Relaxed structures from a DFT study of the aqueous cleavage of the Si-O bond of Si(OSiH3)2(CH3)-OSiH3 (a cluster model of a low-k organosilicate) by OH⁻; 3 further explicit waters

They can include metastable forms and fragments. Learned potentials proposed many of the starting structures.

The reactants' complex (1 C, 19 H, 7 O and 4 Si atoms, charge -1, singlet), relaxed in B3LYP-D4 in a continuum of water:
31
pbc="F F F"
C 0.788 -0.921 2.753
Si 0.31 -0.357 1.07
O 0.172 -1.61 0.025
Si -0.596 -3.062 -0.177
O -1.129 0.424 1.077
Si -1.909 1.707 1.775
O 1.413 0.676 0.438
Si 3.028 0.81 0.099
O -0.062 2.751 -1.175
O -2.619 -0.319 -1.428
O -0.874 0.959 -2.901
O 1.147 -0.688 -2.681
H 1.764 -1.43 2.729
H 0.86 -0.065 3.443
H 0.039 -1.625 3.152
H 0.222 -4.13 0.446
H -0.725 -3.312 -1.628
H -1.93 -3.024 0.465
H -0.937 2.783 2.082
H -2.935 2.19 0.827
H -2.556 1.253 3.029
H 3.576 -0.513 -0.28
H 3.181 1.773 -1.012
H 3.734 1.312 1.302
H 0.436 2.191 -0.558
H -2.24 -0.182 -0.546
H -1.979 0.174 -2.04
H -1.141 1.25 -3.785
H -0.389 2.098 -1.878
H 0.375 -0.046 -2.82
H 0.974 -1.064 -1.803

The products' complex (1 C, 19 H, 7 O and 4 Si atoms, charge -1, singlet), relaxed in B3LYP-D4 in a continuum of water:
31
pbc="F F F"
C 0.614 2.415 1.77
Si 0.127 0.842 0.924
O 1.059 -0.375 1.559
Si 1.703 -1.857 1.284
O -1.436 0.467 1.349
Si -2.325 -0.219 2.545
O -1.079 -0.868 -1.96
Si -1.989 -1.948 -1.115
O 0.236 0.884 -0.671
O 1.289 -1.541 -3.339
O -0.385 3.119 -1.981
O 2.583 0.438 -1.814
H 1.663 2.67 1.549
H -0.02 3.249 1.429
H 0.505 2.326 2.863
H 3.109 -1.861 1.757
H 0.94 -2.883 2.037
H 1.674 -2.196 -0.159
H -1.99 -1.657 2.692
H -3.758 -0.084 2.196
H -2.071 0.464 3.84
H -3.24 -1.339 -0.591
H -1.238 -2.515 0.035
H -2.348 -3.045 -2.047
H -0.565 -0.143 -1.432
H 0.408 -1.405 -2.929
H 1.845 -0.873 -2.879
H -0.143 2.294 -1.471
H 0.313 3.755 -1.764
H 2.805 1.234 -2.319
H 1.713 0.651 -1.36

An intermediate (1 C, 19 H, 7 O and 4 Si atoms, charge -1, singlet), relaxed in B3LYP-D4 in a continuum of water:
31
pbc="F F F"
C -1.538 -0.43 0.694
Si 0.032 0.448 0.159
O -0.893 1.704 -0.712
Si -0.664 2.552 -2.077
O 0.684 1.618 1.198
Si 0.254 3.158 1.552
O 1.139 -0.763 0.98
Si 2.118 -0.492 2.258
O -0.855 -1.336 -3.09
O -1.447 -3.441 -1.326
O 0.863 -3.268 0.106
O 0.802 0.053 -1.311
H -2.147 0.263 1.299
H -2.145 -0.693 -0.187
H -1.363 -1.341 1.284
H -1.548 3.751 -2.05
H -1.011 1.778 -3.301
H 0.735 3.038 -2.244
H -1.175 3.266 1.943
H 0.515 4.1 0.434
H 1.086 3.582 2.707
H 3.226 0.46 1.981
H 2.751 -1.799 2.602
H 1.399 -0.032 3.476
H -1.1 -2.091 -2.51
H -0.635 -3.391 -0.759
H -2.165 -3.128 -0.757
H 0.971 -2.342 0.464
H 0.878 -3.845 0.884
H -0.278 -0.785 -2.516
H 1.509 -0.595 -1.18
